Relaxed structures: Fd-3m YNi2(110) on Imma SiB3(010)

3 cells of YNi2(110) on 2 of SiB3(010), with [1-1-2] along [100]; the film is strained by +0.8% and −4.0% in the plane and +1.7% along its normal. The learned potential PET-MAD placed the film on the substrate, for up to three pairs of terminations. DFT then relaxed up to 6 Å on each side of the interface, with the rest of the substrate held and the rest of the film rigid, and the same atoms of each slab alone.

The interface (192 B, 60 Ni, 64 Si and 30 Y atoms), relaxed in r2SCAN+rVV10:
346
Lattice="0 8.3524 0 -12.3993 0 0 0 0 51.2" pbc="T T F"
Si -6.38 2.188 6.742
Si -0.181 2.188 6.742
Si -8.672 2.213 7.147
Si -2.472 2.213 7.147
Si -6.202 0.407 8.137
Si -0.002 0.407 8.137
Si -9.319 4.143 8.096
Si -3.119 4.143 8.096
B -9.257 0.926 8.63
B -3.057 0.926 8.63
B -6.242 3.218 8.625
B -0.043 3.218 8.625
B -6.247 4.951 8.795
B -0.047 4.951 8.795
B -9.27 7.538 8.762
B -3.07 7.538 8.762
B -10.704 0.028 9.1
B -4.505 0.028 9.1
B -11.004 4.169 9.106
B -4.804 4.169 9.106
B -7.66 4.168 9.208
B -1.46 4.168 9.208
B -7.855 8.35 9.206
B -1.655 8.35 9.206
B -10.263 1.465 10.05
B -4.063 1.465 10.05
B -11.429 2.712 10.048
B -5.229 2.712 10.048
B -11.456 5.649 10.018
B -5.256 5.649 10.018
B -10.282 6.888 10.007
B -4.083 6.888 10.007
B -8.329 1.456 10.111
B -2.129 1.456 10.111
B -7.17 2.706 10.127
B -0.97 2.706 10.127
B -7.161 5.648 10.083
B -0.961 5.648 10.083
B -8.34 6.876 10.074
B -2.141 6.876 10.074
B -10.971 4.192 10.925
B -4.771 4.192 10.925
B -10.735 8.346 10.918
B -4.536 8.346 10.918
B -7.587 4.184 11.013
B -1.388 4.184 11.013
B -7.924 8.328 11.008
B -1.724 8.328 11.008
B -9.332 0.897 11.472
B -3.132 0.897 11.472
B -12.37 3.274 11.472
B -6.17 3.274 11.472
B -12.374 5.107 11.474
B -6.175 5.107 11.474
B -9.339 7.417 11.462
B -3.14 7.417 11.462
Si -9.285 4.177 12.004
Si -3.085 4.177 12.004
Si -6.223 8.349 12
Si -0.023 8.349 12
Si -9.693 1.936 13.187
Si -3.494 1.936 13.187
Si -12.005 2.24 13.187
Si -5.806 2.24 13.187
Si -12.005 6.112 13.187
Si -5.806 6.112 13.187
Si -9.693 6.417 13.187
Si -3.494 6.417 13.187
Si -6.215 0 14.383
Si -0.016 0 14.383
Si -9.284 4.176 14.383
Si -3.084 4.176 14.383
B -9.315 0.926 14.909
B -3.116 0.926 14.909
B -12.383 3.25 14.909
B -6.184 3.25 14.909
B -12.383 5.103 14.909
B -6.184 5.103 14.909
B -9.315 7.426 14.909
B -3.116 7.426 14.909
B -7.912 0 15.389
B -1.712 0 15.389
B -7.587 4.176 15.389
B -1.388 4.176 15.389
B -10.718 0 15.454
B -4.519 0 15.454
B -10.98 4.176 15.454
B -4.781 4.176 15.454
B -10.262 1.463 16.343
B -8.337 1.463 16.303
B -4.062 1.463 16.343
B -2.137 1.463 16.303
B -11.437 2.713 16.343
B -7.162 2.713 16.303
B -5.237 2.713 16.343
B -0.963 2.713 16.303
B -11.437 5.639 16.343
B -7.162 5.639 16.303
B -5.237 5.639 16.343
B -0.963 5.639 16.303
B -10.262 6.89 16.343
B -8.337 6.89 16.303
B -4.062 6.89 16.343
B -2.137 6.89 16.303
B -7.881 0 17.192
B -1.681 0 17.192
B -7.619 4.176 17.192
B -1.419 4.176 17.192
B -10.687 0 17.257
B -4.488 0 17.257
B -11.011 4.176 17.257
B -4.812 4.176 17.257
B -9.284 0.926 17.737
B -3.084 0.926 17.737
B -6.215 3.25 17.737
B -0.016 3.25 17.737
B -6.215 5.103 17.737
B -0.016 5.103 17.737
B -9.284 7.426 17.737
B -3.084 7.426 17.737
Si -12.383 0 18.262
Si -6.184 0 18.262
Si -9.315 4.176 18.262
Si -3.116 4.176 18.262
Si -8.905 1.936 19.458
Si -2.706 1.936 19.458
Si -6.594 2.24 19.458
Si -0.394 2.24 19.458
Si -6.594 6.112 19.458
Si -0.394 6.112 19.458
Si -8.905 6.417 19.458
Si -2.706 6.417 19.458
Si -12.383 0 20.654
Si -6.184 0 20.654
Si -9.315 4.176 20.654
Si -3.116 4.176 20.654
B -9.284 0.926 21.18
B -3.084 0.926 21.18
B -6.215 3.25 21.18
B -0.016 3.25 21.18
B -6.215 5.103 21.18
B -0.016 5.103 21.18
B -9.284 7.426 21.18
B -3.084 7.426 21.18
B -10.687 0 21.66
B -7.881 0 21.725
B -4.488 0 21.66
B -1.681 0 21.725
B -11.011 4.176 21.66
B -7.619 4.176 21.725
B -4.812 4.176 21.66
B -1.419 4.176 21.725
B -10.262 1.463 22.574
B -8.337 1.463 22.614
B -4.062 1.463 22.574
B -2.137 1.463 22.614
B -11.437 2.713 22.574
B -7.162 2.713 22.614
B -5.237 2.713 22.574
B -0.963 2.713 22.614
B -11.437 5.639 22.574
B -7.162 5.639 22.614
B -5.237 5.639 22.574
B -0.963 5.639 22.614
B -10.262 6.89 22.574
B -8.337 6.89 22.614
B -4.062 6.89 22.574
B -2.137 6.89 22.614
B -10.718 0 23.463
B -7.912 0 23.528
B -4.519 0 23.463
B -1.712 0 23.528
B -10.98 4.176 23.463
B -7.587 4.176 23.528
B -4.781 4.176 23.463
B -1.388 4.176 23.528
B -9.315 0.926 24.008
B -3.116 0.926 24.008
B -12.383 3.25 24.008
B -6.184 3.25 24.008
B -12.383 5.103 24.008
B -6.184 5.103 24.008
B -9.315 7.426 24.008
B -3.116 7.426 24.008
Si -6.215 0 24.533
Si -0.016 0 24.533
Si -9.284 4.176 24.533
Si -3.084 4.176 24.533
Si -9.693 1.936 25.729
Si -3.494 1.936 25.729
Si -12.005 2.24 25.729
Si -5.806 2.24 25.729
Si -12.005 6.112 25.729
Si -5.806 6.112 25.729
Si -9.693 6.417 25.729
Si -3.494 6.417 25.729
Si -9.321 4.184 26.917
Si -3.047 4.201 26.938
Si -6.178 8.338 26.889
Si -0.026 8.332 26.97
B -9.3 0.91 27.409
B -6.187 3.279 27.354
B -6.214 5.105 27.421
B -9.315 7.409 27.441
B -3.053 0.915 27.469
B -0.004 3.26 27.516
B -0.013 5.14 27.524
B -3.099 7.396 27.506
B -7.606 4.156 27.868
B -4.785 4.203 27.902
B -7.879 8.312 27.855
B -10.703 0.025 27.997
B -4.495 0.007 27.968
B -10.999 4.207 28.021
B -1.701 8.324 28.045
B -1.396 4.19 28.059
B -8.296 1.443 28.738
B -7.145 2.679 28.691
B -5.183 2.711 28.717
B -4.012 1.48 28.82
B -7.184 5.571 28.843
B -8.31 6.864 28.797
B -10.218 1.506 28.855
B -2.131 1.461 28.945
B -11.423 2.737 28.914
B -5.277 5.61 28.861
B -11.431 5.669 28.941
B -10.263 6.913 28.892
B -4.137 6.901 28.915
B -0.94 2.719 28.968
B -0.962 5.661 28.98
B -2.188 6.88 28.975
B -7.828 0.002 29.62
B -4.573 0.087 29.732
B -7.622 4.042 29.679
B -4.793 4.11 29.675
B -10.673 0.076 29.791
B -10.95 4.18 29.803
B -1.393 4.185 29.921
B -1.734 8.338 29.894
B -6.179 3.069 30.088
B -9.155 0.9 30.174
B -6.231 4.942 30.236
B -9.215 7.497 30.196
B -3.165 0.912 30.346
B -12.339 3.271 30.433
B -12.322 5.127 30.381
B -3.272 7.394 30.386
Si -6.063 0.948 30.783
Si -12.379 0.334 30.933
Si -9.259 3.972 30.853
Si -3.259 4.213 30.902
Ni -7.772 8.131 31.665
Si -9.202 6.233 31.757
Si -6.323 6.197 31.794
Ni -3.986 6.022 32.105
Si -3.65 1.844 32.178
Ni -12.298 2.264 32.182
Si -11.822 6.674 32.234
Y -9.934 1.382 32.537
Y -6.872 3.183 32.495
Y -1.22 4.515 32.739
Y -2.235 7.699 32.816
Ni -3.763 3.746 33.209
Ni -12.193 0.318 33.474
Y -10.426 4.377 33.477
Ni -7.836 6.193 33.512
Y -5.583 8.258 33.508
Ni -1.726 1.93 33.578
Ni -10.02 7.269 33.571
Ni -5.664 5.193 33.683
Ni -12.181 6.545 34.589
Ni -3.749 1.395 34.659
Ni -12.083 2.594 34.684
Ni -3.635 5.624 34.694
Ni -8.049 8.324 34.688
Ni -7.903 4.194 34.863
Y -10.482 0.713 35.816
Y -5.374 3.301 35.758
Y -2.195 3.51 35.818
Y -1.235 0.48 35.869
Ni -7.911 2.037 35.885
Ni -3.768 7.633 35.931
Ni -9.954 3.383 36.002
Ni -12.052 4.681 35.976
Y -9.511 6.168 35.974
Ni -1.709 6.176 35.965
Y -6.326 6.26 35.994
Ni -5.873 0.645 36.056
Ni -3.763 1.363 37.197
Ni -12.058 2.638 37.24
Ni -3.78 5.503 37.214
Ni -12.026 6.862 37.193
Ni -7.937 8.289 37.212
Ni -7.909 4.078 37.284
Ni -12.041 0.61 38.489
Y -9.452 1.983 38.489
Y -6.372 2.021 38.49
Ni -1.713 2.001 38.489
Ni -3.775 3.395 38.489
Y -10.505 4.805 38.49
Ni -5.846 4.785 38.489
Y -1.186 4.767 38.489
Ni -7.908 6.179 38.489
Ni -9.979 7.569 38.489
Y -5.319 7.551 38.489
Y -2.239 7.589 38.49
Ni -12.036 2.71 39.729
Ni -3.77 5.494 39.729
Ni -7.903 8.278 39.729
Ni -3.783 1.302 39.756
Ni -7.916 4.086 39.756
Ni -12.049 6.87 39.756
Y -1.199 0.56 41.011
Y -10.486 0.659 41.004
Y -5.332 3.344 41.011
Y -2.219 3.443 41.004
Y -9.466 6.128 41.011
Y -6.352 6.227 41.004
Ni -5.841 0.619 41.078
Ni -7.908 2.012 41.053
Ni -9.974 3.403 41.078
Ni -12.041 4.796 41.053
Ni -1.708 6.187 41.078
Ni -3.775 7.581 41.053
Ni -12.017 2.745 42.22
Ni -3.751 5.529 42.22
Ni -7.884 8.313 42.22
Ni -3.844 1.215 42.364
Ni -7.977 3.999 42.364
Ni -12.11 6.783 42.364
Ni -1.709 2.015 43.314
Ni -5.843 4.8 43.314
Ni -9.976 7.584 43.314
Ni -12.046 0.585 43.356
Ni -3.78 3.369 43.356
Ni -7.913 6.153 43.356
Y -9.601 1.855 43.842
Y -6.303 2.208 43.803
Y -1.335 4.639 43.842
Y -10.436 4.992 43.803
Y -5.468 7.423 43.842
Y -2.17 7.776 43.803
Ni -12.05 2.719 44.509
Ni -3.784 5.503 44.509
Ni -7.917 8.287 44.509

The strained slab of Fd-3m YNi2(110) alone (60 Ni and 30 Y atoms), relaxed in r2SCAN+rVV10:
90
Lattice="0 8.3524 0 -12.3993 0 0 0 0 25.92" pbc="T T F"
Y -10.368 0.909 6.226
Ni -3.775 5.601 7.322
Ni -11.94 2.601 7.382
Ni -8.276 0.094 7.491
Y -6.862 2.377 8.046
Y -1.218 4.743 7.967
Y -5.519 7.569 7.975
Y -10.152 4.518 8.087
Y -2.251 7.819 8.095
Ni -10.231 7.307 8.162
Ni -12.145 0.45 8.271
Ni -3.778 3.425 8.428
Ni -1.675 2.092 8.494
Ni -5.832 4.899 8.497
Ni -7.914 6.247 8.467
Ni -12.15 6.731 9.408
Ni -3.781 1.289 9.497
Y -9.966 1.282 9.627
Ni -3.725 5.551 9.597
Ni -12.07 2.856 9.652
Ni -7.922 4.19 9.675
Ni -7.651 8.337 9.676
Y -5.28 3.359 10.742
Y -0.859 0.585 10.812
Ni -5.736 0.655 10.804
Y -2.188 3.448 10.812
Ni -12.036 4.854 10.816
Y -6.328 6.245 10.847
Ni -1.698 6.223 10.769
Y -9.592 6.47 10.758
Ni -3.701 7.631 10.772
Ni -7.758 2.098 10.883
Ni -9.95 3.606 10.898
Ni -3.702 1.335 12.069
Ni -11.967 2.764 12.116
Ni -7.894 4.165 12.133
Ni -3.737 5.532 12.077
Ni -12.031 6.894 12.125
Ni -7.846 8.344 12.117
Ni -12.004 0.656 13.345
Y -9.415 2.028 13.346
Ni -1.676 2.046 13.345
Y -6.335 2.066 13.346
Ni -3.738 3.44 13.345
Ni -5.809 4.83 13.345
Y -1.149 4.812 13.346
Y -10.468 4.85 13.346
Ni -7.871 6.224 13.345
Ni -9.942 7.614 13.345
Y -5.282 7.596 13.346
Y -2.202 7.635 13.346
Ni -3.745 1.347 14.612
Ni -11.998 2.755 14.585
Ni -7.878 4.131 14.612
Ni -3.732 5.539 14.585
Ni -12.011 6.915 14.612
Ni -7.865 8.323 14.585
Y -1.162 0.606 15.867
Y -10.448 0.704 15.86
Ni -5.803 0.664 15.934
Ni -7.871 2.058 15.909
Ni -9.937 3.449 15.934
Y -5.295 3.39 15.867
Y -2.182 3.489 15.86
Ni -12.004 4.842 15.909
Y -9.428 6.174 15.867
Ni -1.67 6.233 15.934
Y -6.315 6.273 15.86
Ni -3.738 7.626 15.909
Ni -7.846 0.006 17.076
Ni -11.979 2.79 17.076
Ni -3.713 5.574 17.076
Ni -3.807 1.26 17.22
Ni -7.94 4.045 17.22
Ni -12.073 6.829 17.22
Ni -12.008 0.63 18.212
Ni -1.672 2.061 18.171
Ni -3.742 3.414 18.212
Ni -5.805 4.845 18.171
Ni -7.875 6.198 18.212
Ni -9.938 7.629 18.171
Y -9.564 1.9 18.698
Y -6.265 2.253 18.659
Y -1.298 4.684 18.698
Y -10.398 5.037 18.659
Y -5.431 7.468 18.698
Y -2.132 7.821 18.659
Ni -12.012 2.764 19.365
Ni -3.746 5.548 19.365
Ni -7.879 8.332 19.365

The interface (192 B, 60 Ni, 64 Si and 30 Y atoms), relaxed in r2SCAN+rVV10:
346
Lattice="0 8.3524 0 -12.3993 0 0 0 0 51.2" pbc="T T F"
Si -6.38 2.188 6.858
Si -0.181 2.188 6.858
Si -8.672 2.213 7.263
Si -2.472 2.213 7.263
Si -9.319 4.143 8.211
Si -3.119 4.143 8.211
Si -6.202 0.407 8.253
Si -0.002 0.407 8.253
B -9.257 0.926 8.746
B -3.057 0.926 8.746
B -6.242 3.218 8.741
B -0.043 3.218 8.741
B -6.247 4.951 8.91
B -0.047 4.951 8.91
B -9.27 7.538 8.877
B -3.07 7.538 8.877
B -10.704 0.028 9.216
B -4.505 0.028 9.216
B -11.004 4.169 9.222
B -4.804 4.169 9.222
B -7.66 4.168 9.324
B -1.46 4.168 9.324
B -7.855 8.35 9.322
B -1.655 8.35 9.322
B -11.456 5.649 10.134
B -5.256 5.649 10.134
B -10.282 6.888 10.123
B -4.083 6.888 10.123
B -10.263 1.465 10.165
B -8.329 1.456 10.227
B -4.063 1.465 10.165
B -2.129 1.456 10.227
B -11.429 2.712 10.164
B -7.17 2.706 10.243
B -5.229 2.712 10.164
B -0.97 2.706 10.243
B -7.161 5.648 10.198
B -0.961 5.648 10.198
B -8.34 6.876 10.19
B -2.141 6.876 10.19
B -10.971 4.192 11.04
B -4.771 4.192 11.04
B -10.735 8.346 11.034
B -4.536 8.346 11.034
B -7.587 4.184 11.129
B -1.388 4.184 11.129
B -7.924 8.328 11.124
B -1.724 8.328 11.124
B -9.332 0.897 11.588
B -3.132 0.897 11.588
B -12.37 3.274 11.588
B -6.17 3.274 11.588
B -12.374 5.107 11.59
B -6.175 5.107 11.59
B -9.339 7.417 11.578
B -3.14 7.417 11.578
Si -9.285 4.177 12.12
Si -3.085 4.177 12.12
Si -6.223 8.349 12.116
Si -0.023 8.349 12.116
Si -9.693 1.936 13.303
Si -3.494 1.936 13.303
Si -12.005 2.24 13.303
Si -5.806 2.24 13.303
Si -12.005 6.112 13.303
Si -5.806 6.112 13.303
Si -9.693 6.417 13.303
Si -3.494 6.417 13.303
Si -6.215 0 14.499
Si -0.016 0 14.499
Si -9.284 4.176 14.499
Si -3.084 4.176 14.499
B -9.315 0.926 15.024
B -3.116 0.926 15.024
B -12.383 3.25 15.024
B -6.184 3.25 15.024
B -12.383 5.103 15.024
B -6.184 5.103 15.024
B -9.315 7.426 15.024
B -3.116 7.426 15.024
B -7.912 0 15.504
B -1.712 0 15.504
B -7.587 4.176 15.504
B -1.388 4.176 15.504
B -10.718 0 15.569
B -4.519 0 15.569
B -10.98 4.176 15.569
B -4.781 4.176 15.569
B -8.337 1.463 16.418
B -2.137 1.463 16.418
B -7.162 2.713 16.418
B -0.963 2.713 16.418
B -7.162 5.639 16.418
B -0.963 5.639 16.418
B -8.337 6.89 16.418
B -2.137 6.89 16.418
B -10.262 1.463 16.458
B -4.062 1.463 16.458
B -11.437 2.713 16.458
B -5.237 2.713 16.458
B -11.437 5.639 16.458
B -5.237 5.639 16.458
B -10.262 6.89 16.458
B -4.062 6.89 16.458
B -7.881 0 17.307
B -1.681 0 17.307
B -7.619 4.176 17.307
B -1.419 4.176 17.307
B -10.687 0 17.372
B -4.488 0 17.372
B -11.011 4.176 17.372
B -4.812 4.176 17.372
B -9.284 0.926 17.852
B -3.084 0.926 17.852
B -6.215 3.25 17.852
B -0.016 3.25 17.852
B -6.215 5.103 17.852
B -0.016 5.103 17.852
B -9.284 7.426 17.852
B -3.084 7.426 17.852
Si -12.383 0 18.378
Si -6.184 0 18.378
Si -9.315 4.176 18.378
Si -3.116 4.176 18.378
Si -8.905 1.936 19.574
Si -2.706 1.936 19.574
Si -6.594 2.24 19.574
Si -0.394 2.24 19.574
Si -6.594 6.112 19.574
Si -0.394 6.112 19.574
Si -8.905 6.417 19.574
Si -2.706 6.417 19.574
Si -12.383 0 20.77
Si -6.184 0 20.77
Si -9.315 4.176 20.77
Si -3.116 4.176 20.77
B -9.284 0.926 21.295
B -3.084 0.926 21.295
B -6.215 3.25 21.295
B -0.016 3.25 21.295
B -6.215 5.103 21.295
B -0.016 5.103 21.295
B -9.284 7.426 21.295
B -3.084 7.426 21.295
B -10.687 0 21.775
B -7.881 0 21.84
B -4.488 0 21.775
B -1.681 0 21.84
B -11.011 4.176 21.775
B -7.619 4.176 21.84
B -4.812 4.176 21.775
B -1.419 4.176 21.84
B -10.262 1.463 22.689
B -8.337 1.463 22.73
B -4.062 1.463 22.689
B -2.137 1.463 22.73
B -11.437 2.713 22.689
B -7.162 2.713 22.73
B -5.237 2.713 22.689
B -0.963 2.713 22.73
B -11.437 5.639 22.689
B -7.162 5.639 22.73
B -5.237 5.639 22.689
B -0.963 5.639 22.73
B -10.262 6.89 22.689
B -8.337 6.89 22.73
B -4.062 6.89 22.689
B -2.137 6.89 22.73
B -10.718 0 23.578
B -7.912 0 23.644
B -4.519 0 23.578
B -1.712 0 23.644
B -10.98 4.176 23.578
B -7.587 4.176 23.644
B -4.781 4.176 23.578
B -1.388 4.176 23.644
B -9.315 0.926 24.124
B -3.116 0.926 24.124
B -12.383 3.25 24.124
B -6.184 3.25 24.124
B -12.383 5.103 24.124
B -6.184 5.103 24.124
B -9.315 7.426 24.124
B -3.116 7.426 24.124
Si -6.215 0 24.649
Si -0.016 0 24.649
Si -9.284 4.176 24.649
Si -3.084 4.176 24.649
Si -9.693 1.936 25.845
Si -3.494 1.936 25.845
Si -12.005 2.24 25.845
Si -5.806 2.24 25.845
Si -12.005 6.112 25.845
Si -5.806 6.112 25.845
Si -9.693 6.417 25.845
Si -3.494 6.417 25.845
Si -9.279 4.18 27.043
Si -3.109 4.194 27.019
Si -0.029 8.35 27.03
Si -6.231 8.326 27.058
B -3.121 0.896 27.545
B -0.012 3.266 27.507
B -0.014 5.112 27.547
B -9.31 0.923 27.57
B -6.18 3.259 27.552
B -6.189 5.126 27.618
B -9.325 7.414 27.614
B -3.113 7.407 27.605
B -1.425 4.179 28.001
B -10.739 0.015 28.079
B -11.004 4.176 28.057
B -7.588 4.161 28.074
B -4.779 4.196 28.105
B -7.915 8.342 28.102
B -4.526 8.34 28.106
B -1.701 8.344 28.076
B -10.284 1.486 28.946
B -4.067 1.457 28.948
B -2.173 1.458 28.924
B -11.464 2.71 28.912
B -7.134 2.667 28.944
B -5.221 2.698 28.935
B -0.99 2.709 28.875
B -1.003 5.628 28.941
B -8.347 1.469 28.983
B -11.475 5.628 28.977
B -7.173 5.626 29.046
B -10.342 6.925 29.021
B -8.355 6.893 29.045
B -4.071 6.893 29.049
B -2.123 6.896 29.01
B -5.231 5.629 29.072
B -7.618 4.097 29.845
B -1.48 4.151 29.787
B -7.896 0.024 29.931
B -4.525 0.037 29.915
B -1.676 0.039 29.904
B -10.785 0.096 29.883
B -11.034 4.125 29.855
B -4.767 4.12 29.909
B -6.135 3.192 30.328
B -0.096 3.227 30.273
B -0.056 5.017 30.317
B -3.085 0.916 30.351
B -9.367 0.959 30.373
B -9.378 7.536 30.408
B -3.104 7.464 30.427
B -6.219 4.966 30.453
Si -9.323 4.264 30.9
Ni -1.565 2.032 31.132
Si -3.046 3.95 31.103
Si -6.175 8.238 31.066
Si -12.382 0.268 31.222
Si -12.276 6.3 31.796
Y -7.714 2.223 32.036
Si -9.834 6.414 31.999
Ni -5.165 3.777 32.093
Si -3.235 6.269 32.101
Ni -9.982 0.463 32.283
Si -6.72 5.474 32.404
Y -11.51 3.26 32.575
Y -3.977 1.141 32.819
Ni -5.489 7.293 32.947
Ni -8.87 4.778 33.061
Ni -1.347 6.112 33.319
Y -2.536 3.928 34.036
Y -7.92 7.616 34.019
Ni -11.485 1.086 34.113
Ni -9.351 2.512 34.122
Ni -7.012 3.884 34.119
Ni -5.113 5.308 34.092
Ni -1.193 8.349 34.086
Ni -3.358 6.955 34.214
Y -11.149 6.515 34.389
Ni -1.062 2.019 35.395
Ni -5.073 3.29 35.4
Ni -9.245 4.691 35.416
Ni -5.353 7.551 35.442
Ni -9.631 0.579 35.533
Ni -1.305 6.293 35.619
Y -2.873 0.199 36.298
Y -7.729 2.408 36.304
Y -11.032 2.932 36.295
Y -6.872 5.436 36.464
Y -3.748 5.5 36.648
Ni -5.306 1.269 36.686
Ni -3.166 2.764 36.696
Ni -1.162 4.139 36.672
Ni -9.435 6.828 36.679
Ni -7.38 8.162 36.736
Y -12.12 8.35 36.732
Ni -11.524 5.528 36.828
Ni -9.446 0.607 37.938
Ni -1.147 2.037 37.93
Ni -5.283 3.377 37.897
Ni -9.371 4.718 37.922
Ni -5.32 7.531 37.934
Ni -1.183 6.194 37.996
Ni -11.478 1.284 39.179
Y -6.819 1.305 39.18
Y -3.739 1.266 39.179
Ni -9.416 2.679 39.179
Y -12.005 4.051 39.179
Ni -7.345 4.069 39.179
Y -2.686 4.089 39.18
Ni -5.283 5.463 39.179
Y -7.872 6.835 39.179
Y -10.952 6.873 39.18
Ni -3.212 6.853 39.179
Ni -1.15 8.247 39.179
Ni -9.401 0.572 40.443
Ni -1.159 2.001 40.44
Ni -5.268 3.356 40.443
Ni -9.425 4.785 40.44
Ni -1.135 6.141 40.443
Ni -5.292 7.569 40.44
Y -7.87 2.637 41.662
Y -10.959 2.719 41.664
Y -3.736 5.421 41.662
Y -6.826 5.503 41.664
Y -12.003 8.205 41.662
Y -2.693 8.287 41.664
Ni -5.28 1.286 41.774
Ni -3.212 2.68 41.798
Ni -1.147 4.071 41.774
Ni -11.478 5.464 41.798
Ni -9.413 6.855 41.774
Ni -7.345 8.248 41.798
Ni -9.35 0.505 43.05
Ni -1.21 2.067 43.051
Ni -5.217 3.289 43.05
Ni -9.476 4.851 43.051
Ni -1.084 6.073 43.05
Ni -5.343 7.635 43.051
Ni -11.477 1.284 43.937
Ni -7.344 4.068 43.937
Ni -3.211 6.852 43.937
Ni -9.411 2.679 44.005
Ni -5.278 5.463 44.005
Ni -1.145 8.247 44.005
Y -3.624 1.083 44.391
Y -6.941 1.484 44.391
Y -11.89 3.867 44.391
Y -2.808 4.268 44.391
Y -7.757 6.651 44.391
Y -11.074 7.052 44.391

The strained slab of Fd-3m YNi2(110) alone (60 Ni and 30 Y atoms), relaxed in r2SCAN+rVV10:
90
Lattice="0 8.3524 0 -12.3993 0 0 0 0 25.6" pbc="T T F"
Ni -9.436 0.611 7.12
Ni -1.135 1.955 7.119
Ni -5.303 3.395 7.12
Ni -9.401 4.74 7.119
Ni -1.17 6.179 7.12
Ni -5.268 7.524 7.119
Y -3.661 1.161 7.84
Y -6.91 1.405 7.843
Y -11.927 3.945 7.838
Y -2.776 4.189 7.845
Y -7.794 6.729 7.84
Y -11.043 6.973 7.844
Ni -11.485 1.283 8.318
Ni -9.418 2.675 8.306
Ni -7.351 4.068 8.318
Ni -5.285 5.46 8.306
Ni -3.219 6.852 8.318
Ni -1.152 8.244 8.306
Ni -9.396 0.546 9.438
Ni -1.174 2.021 9.437
Ni -5.263 3.33 9.438
Ni -9.441 4.805 9.437
Ni -1.13 6.114 9.438
Ni -5.308 7.589 9.437
Ni -3.219 2.676 10.646
Ni -11.485 5.46 10.646
Ni -7.352 8.244 10.646
Ni -5.285 1.284 10.666
Y -7.852 2.622 10.676
Y -10.986 2.73 10.674
Ni -1.152 4.068 10.666
Y -3.719 5.406 10.676
Y -6.853 5.514 10.674
Ni -9.418 6.852 10.666
Y -11.985 8.19 10.676
Y -2.719 8.298 10.674
Ni -9.412 0.584 11.952
Ni -1.158 1.983 11.951
Ni -5.279 3.368 11.952
Ni -9.424 4.767 11.951
Ni -1.146 6.152 11.952
Ni -5.291 7.552 11.951
Ni -11.484 1.282 13.227
Y -6.825 1.302 13.227
Y -3.745 1.264 13.227
Ni -9.422 2.676 13.227
Y -12.011 4.048 13.227
Ni -7.351 4.066 13.227
Y -2.692 4.086 13.227
Ni -5.289 5.46 13.227
Y -7.878 6.832 13.227
Y -10.958 6.87 13.227
Ni -3.218 6.85 13.227
Ni -1.156 8.244 13.227
Ni -9.407 0.57 14.491
Ni -1.164 1.998 14.488
Ni -5.274 3.354 14.491
Ni -9.431 4.782 14.488
Ni -1.141 6.138 14.491
Ni -5.297 7.566 14.488
Y -7.875 2.634 15.71
Y -10.965 2.716 15.712
Y -3.742 5.419 15.71
Y -6.832 5.5 15.712
Y -12.008 8.203 15.71
Y -2.698 8.284 15.712
Ni -5.286 1.284 15.822
Ni -3.217 2.677 15.846
Ni -1.153 4.068 15.822
Ni -11.483 5.462 15.846
Ni -9.419 6.852 15.822
Ni -7.35 8.246 15.846
Ni -9.355 0.502 17.098
Ni -1.216 2.064 17.099
Ni -5.222 3.286 17.098
Ni -9.482 4.848 17.099
Ni -1.089 6.07 17.098
Ni -5.349 7.632 17.099
Ni -11.483 1.281 17.985
Ni -7.349 4.065 17.985
Ni -3.216 6.849 17.985
Ni -9.417 2.676 18.053
Ni -5.283 5.46 18.053
Ni -1.15 8.244 18.053
Y -3.63 1.08 18.439
Y -6.946 1.481 18.439
Y -11.896 3.865 18.439
Y -2.813 4.265 18.439
Y -7.763 6.649 18.439
Y -11.079 7.049 18.439
